Relaxed structures: Pm-3m TlBr(110) on I-42d CuGaS2(101)

4 cells of TlBr(110) on 3 of CuGaS2(101), with [1-1-2] along [1-3-1]; the film is strained by +4.9% and +0.7% in the plane and −2.3% along its normal. The learned potential PET-MAD placed the film on the substrate, for up to three pairs of terminations. DFT then relaxed up to 6 Å on each side of the interface, with the rest of the substrate held and the rest of the film rigid, and the same atoms of each slab alone.

The interface (28 Br, 30 Cu, 30 Ga, 60 S and 28 Tl atoms), relaxed in r2SCAN+rVV10:
176
Lattice="7.9583 5.8653 0 -7.9583 5.8653 0 0 0 56" pbc="T T F"
S -1.647 1.563 7.149
S -4.299 7.428 7.149
S 1.006 7.428 7.149
Cu -0.073 0.267 7.703
Cu -2.726 6.132 7.703
Cu 2.58 6.132 7.703
Cu -0.305 2.854 8.356
Cu -2.958 8.719 8.356
Cu 2.348 8.719 8.356
S -6.537 4.95 8.655
S -1.231 4.95 8.655
S 4.074 4.95 8.655
Ga -5.22 6.821 9.107
Ga 0.085 6.821 9.107
Ga 5.391 6.821 9.107
S 1.361 2.685 9.812
S -1.292 8.55 9.812
S 4.013 8.55 9.812
Ga -2.66 4.486 10.401
Ga 2.645 4.486 10.401
Ga -0.008 10.351 10.401
S -3.987 6.245 10.986
S 1.318 6.245 10.986
S 6.624 6.245 10.986
Cu 0.001 2.138 11.563
Cu -2.652 8.004 11.563
Cu 2.654 8.004 11.563
S -1.324 3.899 12.162
S 3.982 3.899 12.162
S 1.329 9.764 12.162
Cu -5.306 5.665 12.754
Cu 0 5.665 12.754
Cu 5.306 5.665 12.754
S 1.326 1.565 13.343
S -1.326 7.43 13.343
S 3.979 7.43 13.343
Ga -2.653 3.332 13.937
Ga 2.653 3.332 13.937
Ga 0 9.197 13.937
S -3.982 5.098 14.528
S 1.324 5.098 14.528
S 6.629 5.098 14.528
Ga 0 0.999 15.12
Ga -2.653 6.865 15.12
Ga 2.653 6.865 15.12
S -1.326 2.767 15.714
S -3.979 8.632 15.714
S 1.326 8.632 15.714
Cu -5.306 4.532 16.303
Cu 0 4.532 16.303
Cu 5.306 4.532 16.303
S -6.629 6.298 16.894
S -1.324 6.298 16.894
S 3.982 6.298 16.894
Cu -2.653 2.199 17.486
Cu 2.653 2.199 17.486
Cu 0 8.065 17.486
S -3.979 3.964 18.075
S 1.326 3.964 18.075
S -1.326 9.83 18.075
Ga -2.653 5.732 18.669
Ga 2.653 5.732 18.669
Ga 0 11.597 18.669
S -1.329 1.633 19.26
S -3.982 7.498 19.26
S 1.324 7.498 19.26
Ga 0 3.399 19.852
Ga -2.653 9.264 19.852
Ga 2.653 9.264 19.852
S -6.632 5.166 20.445
S -1.326 5.166 20.445
S 3.979 5.166 20.445
Cu -5.306 6.931 21.035
Cu 0 6.932 21.035
Cu 5.306 6.931 21.035
S 1.329 2.832 21.626
S -1.324 8.698 21.626
S 3.982 8.698 21.626
Cu -2.653 4.599 22.218
Cu 2.653 4.599 22.218
Cu 0 10.464 22.218
S -3.979 6.364 22.807
S 1.326 6.364 22.807
S 6.632 6.364 22.807
Ga 0 2.266 23.401
Ga -2.653 8.131 23.401
Ga 2.653 8.131 23.401
S -1.329 4.032 23.992
S 3.977 4.032 23.992
S 1.324 9.898 23.992
Ga -5.301 5.799 24.583
Ga -0.009 5.805 24.575
Ga 5.308 5.802 24.581
S 1.309 1.677 25.196
S -1.329 7.564 25.193
S 3.982 7.568 25.182
Cu 2.646 3.438 25.748
Cu -2.624 3.455 25.799
Cu 0.011 9.327 25.778
S -3.967 5.238 26.341
S 1.336 5.217 26.32
S 6.646 5.243 26.339
Cu 2.644 6.979 26.945
Cu 0.066 1.084 27.047
Cu -2.615 6.971 27.009
S -3.975 8.746 27.503
S 1.366 8.776 27.537
S -1.288 2.86 27.562
Ga -5.308 4.736 28.127
Ga 0.032 4.689 28.108
Ga 5.297 4.674 28.086
S 3.915 6.379 28.744
S -1.288 6.415 28.798
S -6.643 6.4 28.896
Ga -2.821 2.36 29.177
Ga -0.079 8.286 29.221
Ga 2.622 2.336 29.251
S -3.884 4.215 29.784
S -1.329 10.043 29.812
S 1.29 4.065 29.887
Br -3.8 7.818 31.145
Br 1.057 7.844 31.413
Br -2.165 1.886 31.543
Tl 3.338 5.361 31.614
Tl -1.045 5.079 31.687
Tl -5.173 5.185 32.28
Tl -0.617 11.051 32.506
Br 1.068 2.071 32.857
Br -2.937 5.331 34.761
Tl 3.211 2.469 34.946
Br 5.162 5.287 34.92
Br 1.122 5.383 34.91
Tl -0.922 2.577 35.03
Tl -0.849 8.021 35.038
Tl 3.185 8.025 34.986
Br 1.168 10.744 35.233
Br -2.847 2.226 37.698
Br 1.132 2.226 37.698
Tl -4.837 5.159 37.698
Tl -0.858 5.159 37.698
Tl 3.121 5.159 37.698
Br -2.847 8.091 37.698
Br 1.132 8.091 37.698
Tl -0.858 11.024 37.698
Tl -0.858 2.226 40.429
Br -6.827 5.159 40.429
Br -2.847 5.159 40.429
Br 1.132 5.159 40.429
Br 5.111 5.159 40.429
Tl -4.837 8.091 40.429
Tl -0.858 8.091 40.429
Tl 3.121 8.091 40.429
Br -2.847 2.226 43.161
Br 1.132 2.226 43.161
Tl -4.837 5.159 43.161
Tl -0.858 5.159 43.161
Tl 3.121 5.159 43.161
Br -2.847 8.091 43.161
Br 1.132 8.091 43.161
Tl -0.858 11.024 43.161
Tl -0.871 2.168 46
Br -6.828 5.203 46.003
Br -2.849 5.203 46.003
Br 1.13 5.203 46.003
Br 5.109 5.203 46.003
Tl -4.85 8.034 46
Tl -0.871 8.034 46
Tl 3.108 8.034 46
Br -2.858 2.36 48.665
Br 1.121 2.36 48.665
Tl -4.834 4.996 48.657
Tl -0.854 4.996 48.657
Tl 3.125 4.996 48.657
Br -2.858 8.225 48.665
Br 1.121 8.225 48.665
Tl -0.854 10.861 48.657

The strained slab of Pm-3m TlBr(110) alone (28 Br and 28 Tl atoms), relaxed in r2SCAN+rVV10:
56
Lattice="7.9583 5.8653 0 -7.9583 5.8653 0 0 0 30.24" pbc="T T F"
Br -2.841 2.441 6.961
Br 1.141 2.443 6.965
Tl -4.829 4.965 7.001
Tl -0.849 4.965 7.001
Tl 3.134 4.966 7.003
Br -2.839 8.303 6.957
Br 1.138 8.305 6.961
Tl -0.851 10.828 7.003
Tl -0.849 2.179 9.591
Br -6.816 5.234 9.584
Br -2.837 5.233 9.585
Br 1.143 5.233 9.584
Br 5.12 5.235 9.587
Tl -4.823 8.046 9.591
Tl -0.849 8.045 9.592
Tl 3.131 8.046 9.592
Br -2.833 2.249 12.393
Br 1.146 2.249 12.393
Tl -4.822 5.182 12.393
Tl -0.843 5.182 12.393
Tl 3.136 5.182 12.393
Br -2.833 8.114 12.393
Br 1.146 8.114 12.393
Tl -0.843 11.047 12.393
Tl -0.843 2.249 15.124
Br -6.812 5.182 15.124
Br -2.833 5.182 15.124
Br 1.146 5.182 15.124
Br 5.126 5.182 15.124
Tl -4.822 8.114 15.124
Tl -0.843 8.114 15.124
Tl 3.136 8.114 15.124
Br -2.833 2.249 17.856
Br 1.146 2.249 17.856
Tl -4.822 5.182 17.856
Tl -0.843 5.182 17.856
Tl 3.136 5.182 17.856
Br -2.833 8.114 17.856
Br 1.146 8.114 17.856
Tl -0.843 11.047 17.856
Tl -0.856 2.192 20.695
Br -6.813 5.227 20.698
Br -2.834 5.227 20.698
Br 1.145 5.227 20.698
Br 5.124 5.227 20.698
Tl -4.835 8.057 20.695
Tl -0.856 8.057 20.695
Tl 3.123 8.057 20.695
Br -2.844 2.383 23.36
Br 1.136 2.383 23.36
Tl -4.819 5.019 23.352
Tl -0.84 5.019 23.352
Tl 3.14 5.019 23.352
Br -2.844 8.248 23.36
Br 1.136 8.248 23.36
Tl -0.84 10.884 23.352

The interface (28 Br, 30 Cu, 30 Ga, 60 S and 28 Tl atoms), relaxed in r2SCAN+rVV10:
176
Lattice="7.9583 5.8653 0 -7.9583 5.8653 0 0 0 56" pbc="T T F"
S -6.631 5.031 7.165
S -1.326 5.031 7.165
S 3.98 5.031 7.165
S 1.266 2.735 8.152
S -1.387 8.601 8.152
S 3.919 8.601 8.152
Ga -5.686 6.636 8.29
Ga -0.381 6.636 8.29
Ga 4.925 6.636 8.29
Ga -2.661 4.394 8.844
Ga 2.645 4.394 8.844
Ga -0.008 10.259 8.844
S -3.904 6.236 9.573
S 1.401 6.236 9.573
S 6.707 6.236 9.573
Cu 0.099 2.175 10.033
Cu -2.554 8.04 10.033
Cu 2.752 8.04 10.033
S -1.339 3.873 10.675
S 3.967 3.873 10.675
S 1.314 9.738 10.675
Cu -5.339 5.646 11.255
Cu -0.033 5.646 11.255
Cu 5.272 5.646 11.255
S 1.327 1.569 11.867
S -1.326 7.435 11.867
S 3.98 7.435 11.867
Ga -2.653 3.332 12.456
Ga 2.653 3.332 12.456
Ga 0 9.197 12.456
S -3.982 5.098 13.048
S 1.324 5.098 13.048
S 6.629 5.098 13.048
Ga 0 0.999 13.639
Ga -2.653 6.865 13.639
Ga 2.653 6.865 13.639
S -1.326 2.767 14.233
S -3.979 8.632 14.233
S 1.326 8.632 14.233
Cu -5.306 4.532 14.822
Cu 0 4.532 14.822
Cu 5.306 4.532 14.822
S -6.629 6.298 15.414
S -1.324 6.298 15.414
S 3.982 6.298 15.414
Cu -2.653 2.199 16.005
Cu 2.653 2.199 16.005
Cu 0 8.065 16.005
S -3.979 3.964 16.595
S 1.326 3.964 16.595
S -1.326 9.83 16.595
Ga -2.653 5.732 17.188
Ga 2.653 5.732 17.188
Ga 0 11.597 17.188
S -1.329 1.633 17.78
S -3.982 7.498 17.78
S 1.324 7.498 17.78
Ga 0 3.399 18.371
Ga -2.653 9.264 18.371
Ga 2.653 9.264 18.371
S -6.632 5.166 18.965
S -1.326 5.166 18.965
S 3.979 5.166 18.965
Cu -5.306 6.931 19.554
Cu 0 6.932 19.554
Cu 5.306 6.931 19.554
S 1.329 2.832 20.146
S -1.324 8.698 20.146
S 3.982 8.698 20.146
Cu -2.653 4.599 20.737
Cu 2.653 4.599 20.737
Cu 0 10.464 20.737
S -3.979 6.364 21.327
S 1.326 6.364 21.327
S 6.632 6.364 21.327
Ga 0 2.266 21.92
Ga -2.653 8.131 21.92
Ga 2.653 8.131 21.92
S -1.329 4.032 22.512
S 3.977 4.032 22.512
S 1.324 9.898 22.512
Ga -5.306 5.798 23.103
Ga 0 5.798 23.103
Ga 5.306 5.799 23.103
S 1.326 1.701 23.697
S -1.326 7.566 23.697
S 3.979 7.566 23.697
Cu -2.653 3.466 24.286
Cu 2.653 3.466 24.286
Cu 0 9.331 24.286
S -3.964 5.235 24.867
S 1.341 5.238 24.874
S 6.629 5.233 24.883
Cu 0.011 1.123 25.482
Cu -2.64 6.998 25.49
Cu 2.667 7 25.489
S -1.312 2.902 26.034
S -3.98 8.764 26.049
S 1.314 8.761 26.052
Ga -5.292 4.629 26.627
Ga 0.03 4.642 26.654
Ga 5.279 4.674 26.651
S -6.572 6.433 27.219
S -1.27 6.438 27.231
S 3.966 6.437 27.282
Ga -2.589 2.304 27.839
Ga 2.705 2.341 27.874
Ga 0.054 8.208 27.886
S -3.967 4.067 28.405
S 1.38 4.141 28.441
S -1.353 9.967 28.448
Cu -2.939 6.039 28.59
Cu 7.688 6.044 28.588
Cu 2.567 6.027 29.017
S -1.42 1.73 29.658
S -4.122 7.541 29.709
S 1.116 7.598 29.744
Cu -3.004 9.455 29.817
Cu -0.054 3.412 29.945
Cu 2.68 9.09 30.004
Br 3.723 5.123 31.227
Tl -6.35 7.013 31.757
Tl -1.809 7.275 31.857
Br -4.383 4.23 32.038
Br -0.13 4.41 32.153
Br -0.447 10.223 32.299
Tl 5.668 7.318 32.424
Tl 1.701 7.331 32.628
Br -4.29 7.376 34.502
Tl 5.657 4.266 34.948
Tl -2.351 4.38 34.892
Tl 1.625 10.381 34.867
Br -0.197 1.454 35.032
Tl 1.683 4.182 34.959
Br -0.451 7.249 35.041
Br 3.687 7.226 35.119
Tl 1.667 1.4 37.666
Br -4.301 4.332 37.666
Br -0.322 4.332 37.666
Br 3.657 4.332 37.666
Tl -2.312 7.265 37.666
Tl 1.667 7.265 37.666
Tl 5.646 7.265 37.666
Br -0.322 10.198 37.666
Br -0.322 1.4 40.398
Tl -2.312 4.332 40.398
Tl 1.667 4.332 40.398
Tl 5.646 4.332 40.398
Br -4.301 7.265 40.398
Br -0.322 7.265 40.398
Br 3.657 7.265 40.398
Tl 1.667 10.198 40.398
Tl 1.667 1.4 43.129
Br -4.301 4.332 43.129
Br -0.322 4.332 43.129
Br 3.657 4.332 43.129
Tl -2.312 7.265 43.129
Tl 1.667 7.265 43.129
Tl 5.646 7.265 43.129
Br -0.322 10.198 43.129
Br -0.324 1.444 45.971
Tl -2.325 4.275 45.968
Tl 1.655 4.275 45.968
Tl 5.634 4.275 45.968
Br -4.303 7.31 45.971
Br -0.324 7.31 45.971
Br 3.656 7.31 45.971
Tl 1.655 10.14 45.968
Tl 1.671 1.237 48.626
Br -4.312 4.466 48.633
Br -0.333 4.466 48.633
Br 3.646 4.466 48.633
Tl -2.308 7.102 48.626
Tl 1.671 7.102 48.626
Tl 5.65 7.102 48.626
Br -0.333 10.331 48.633
